Relaxed structures: Pbcn V2C(110) on Fd-3m C(110)

1 cell of V2C(110) on 4 of C(110), with [001] along [1-10]; the film is strained by +0.7% and −2.4% in the plane and +0.7% along its normal. The learned potential PET-MAD placed the film on the substrate, for up to three pairs of terminations. DFT then relaxed up to 6 Å on each side of the interface, with the rest of the substrate held and the rest of the film rigid, and the same atoms of each slab alone.

The interface (104 C, 8 H and 32 V atoms), relaxed in r2SCAN+rVV10:
144
Lattice="5.0329 0 0 0 7.1176 0 0 0 40.96" pbc="T T F"
H 2.515 1.197 6.577
H 5.032 1.197 6.577
H 1.258 3.25 6.578
H 3.774 3.25 6.578
H 2.515 4.755 6.577
H 5.032 4.755 6.577
H 1.258 6.809 6.578
H 3.774 6.809 6.578
C 0 1.797 7.489
C 2.516 1.797 7.489
C 1.258 2.65 7.489
C 3.775 2.65 7.489
C 0 5.356 7.489
C 2.516 5.356 7.489
C 1.258 6.209 7.489
C 3.775 6.209 7.489
C 1.258 0.003 8.717
C 3.774 0.003 8.717
C 0 0.886 8.718
C 2.516 0.886 8.718
C 1.258 3.561 8.717
C 3.774 3.561 8.717
C 0 4.444 8.718
C 2.516 4.444 8.718
C 0 1.778 9.973
C 2.517 1.778 9.973
C 1.258 2.669 9.973
C 3.774 2.669 9.973
C 0 5.337 9.973
C 2.517 5.337 9.973
C 1.258 6.228 9.973
C 3.774 6.228 9.973
C 1.258 0 11.228
C 3.775 0 11.228
C 0 0.89 11.228
C 2.517 0.89 11.228
C 1.258 3.559 11.228
C 3.775 3.559 11.228
C 0 4.449 11.228
C 2.517 4.449 11.228
C 0 1.779 12.486
C 2.517 1.779 12.486
C 1.258 2.669 12.486
C 3.775 2.669 12.486
C 0 5.338 12.486
C 2.517 5.338 12.486
C 1.258 6.228 12.486
C 3.775 6.228 12.486
C 1.258 0 13.744
C 3.775 0 13.744
C 0 0.89 13.744
C 2.517 0.89 13.744
C 1.258 3.559 13.744
C 3.775 3.559 13.744
C 0 4.449 13.744
C 2.517 4.449 13.744
C 0 1.779 15.002
C 2.517 1.779 15.002
C 1.258 2.669 15.002
C 3.775 2.669 15.002
C 0 5.338 15.002
C 2.517 5.338 15.002
C 1.258 6.228 15.002
C 3.775 6.228 15.002
C 1.258 0 16.261
C 3.775 0 16.261
C 0 0.89 16.261
C 2.517 0.89 16.261
C 1.258 3.559 16.261
C 3.775 3.559 16.261
C 0 4.449 16.261
C 2.517 4.449 16.261
C 2.516 1.779 17.515
C 5.031 1.787 17.534
C 1.261 2.671 17.512
C 3.768 2.671 17.517
C 2.513 5.345 17.536
C 5.031 5.336 17.514
C 1.251 6.231 17.512
C 3.778 6.227 17.516
C 1.25 0.001 18.771
C 3.784 0.004 18.785
C 0.007 0.881 18.813
C 2.524 0.869 18.772
C 1.267 3.56 18.771
C 3.768 3.563 18.786
C 2.511 4.437 18.815
C 5.026 4.43 18.773
C 2.536 1.782 20.002
C 1.304 2.631 19.971
C 3.792 2.64 20.001
C 5.017 5.342 20.003
C 1.215 6.191 19.971
C 3.762 6.2 20.001
C 0.031 1.809 20.071
C 2.488 5.37 20.069
V 2.364 0.012 21.326
V 0.155 3.57 21.326
V 2.823 2.443 21.944
V 4.729 6.002 21.945
V 0.321 1.337 22.77
V 2.198 4.896 22.771
C 1.248 3.117 22.879
C 1.271 6.676 22.879
C 3.739 2.057 23.738
C 3.812 5.616 23.738
V 2.895 0.263 23.793
V 4.657 3.822 23.793
V 2.111 2.802 24.639
V 0.408 6.361 24.639
V 4.639 1.587 25.515
V 2.912 5.146 25.515
V 2.142 0.559 26.373
C 1.255 2.324 26.414
V 0.376 4.119 26.372
C 1.263 5.883 26.414
C 3.779 1.233 27.3
C 3.773 4.792 27.301
V 2.896 3.001 27.358
V 4.655 6.562 27.357
V 0.387 1.973 28.189
V 2.131 5.529 28.188
V 2.901 0.783 29.089
V 4.649 4.344 29.087
V 2.143 3.315 29.922
V 0.377 6.874 29.924
C 1.268 1.52 29.959
C 1.251 5.078 29.96
C 3.789 0.402 30.865
V 4.676 2.183 30.902
C 3.763 3.961 30.864
V 2.875 5.741 30.903
V 2.159 1.143 31.732
V 0.36 4.703 31.733
V 2.908 3.557 32.691
V 4.646 7.113 32.689
V 0.438 2.474 33.4
V 2.079 6.034 33.397
C 1.269 0.697 33.577
C 1.25 4.256 33.579
V 2.991 1.303 34.269
V 4.559 4.862 34.268
C 3.89 3.042 34.369
C 3.66 6.602 34.366

The strained slab of Pbcn V2C(110) alone (16 C and 32 V atoms), relaxed in r2SCAN+rVV10:
48
Lattice="5.0329 0 0 0 7.1176 0 0 0 26.88" pbc="T T F"
V 2.487 0.141 6.915
V 0.118 3.604 6.898
V 2.952 2.341 7.642
V 4.596 5.852 7.633
V 0.34 1.313 8.277
V 2.159 4.874 8.274
C 1.227 6.627 8.313
C 1.283 3.064 8.383
V 2.872 0.185 9.317
V 4.678 3.744 9.347
C 3.763 1.975 9.371
C 3.784 5.532 9.361
V 2.088 2.76 10.213
V 0.443 6.325 10.194
V 4.649 1.531 11.1
V 2.904 5.096 11.097
V 2.146 0.506 11.954
C 1.261 2.272 11.993
V 0.37 4.067 11.951
C 1.254 5.833 11.985
C 3.777 1.177 12.879
V 2.895 2.945 12.937
C 3.772 4.736 12.88
V 4.654 6.506 12.936
V 0.386 1.917 13.768
V 2.13 5.473 13.768
V 2.9 0.728 14.668
V 4.648 4.288 14.666
C 1.267 1.464 15.539
V 2.141 3.26 15.501
C 1.25 5.022 15.539
V 0.375 6.818 15.503
C 3.788 0.346 16.445
C 3.761 3.905 16.444
V 4.675 2.127 16.481
V 2.874 5.685 16.482
V 2.158 1.087 17.311
V 0.358 4.647 17.312
V 2.906 3.501 18.27
V 4.644 7.057 18.269
V 0.437 2.418 18.98
V 2.078 5.978 18.977
C 1.268 0.641 19.156
C 1.249 4.2 19.158
V 2.99 1.247 19.849
V 4.558 4.806 19.847
C 3.889 2.986 19.949
C 3.658 6.546 19.946

The strained slab of Pbcn V2C(110) alone (16 C and 32 V atoms), relaxed in r2SCAN+rVV10:
48
Lattice="5.0329 0 0 0 7.1176 0 0 0 26.88" pbc="T T F"
V 0.347 3.271 6.928
V 2.16 6.826 6.928
C 3.83 0.478 7.399
C 3.709 4.038 7.399
V 2.929 2.24 7.778
V 4.61 5.799 7.78
V 0.347 1.17 8.504
V 2.159 4.729 8.504
C 1.252 2.956 8.593
C 1.255 6.516 8.594
V 2.94 0.152 9.418
V 4.6 3.71 9.418
V 2.123 2.585 10.328
V 0.385 6.144 10.329
V 4.656 1.552 11.153
C 3.773 3.321 11.213
V 2.884 5.111 11.153
C 3.767 6.88 11.214
C 1.256 2.215 12.102
C 1.251 5.774 12.103
V 2.133 0.426 12.159
V 0.374 3.983 12.16
V 2.898 2.955 12.991
V 4.642 6.511 12.991
V 0.379 1.766 13.891
V 2.127 5.326 13.889
V 2.89 0.735 14.722
V 4.65 4.293 14.722
C 3.772 2.504 14.778
C 3.769 6.061 14.778
C 1.253 1.388 15.661
V 2.141 3.158 15.703
C 1.255 4.947 15.661
V 0.367 6.716 15.703
V 4.641 2.117 16.546
V 2.899 5.679 16.547
V 2.082 0.972 17.444
V 0.427 4.533 17.446
C 3.759 1.704 18.285
C 3.784 5.265 18.285
V 2.912 3.493 18.391
V 4.633 7.053 18.39
V 0.429 2.377 19.116
V 2.084 5.936 19.117
C 1.21 0.571 19.413
C 1.3 4.13 19.414
V 2.885 1.278 19.944
V 4.654 4.831 19.945
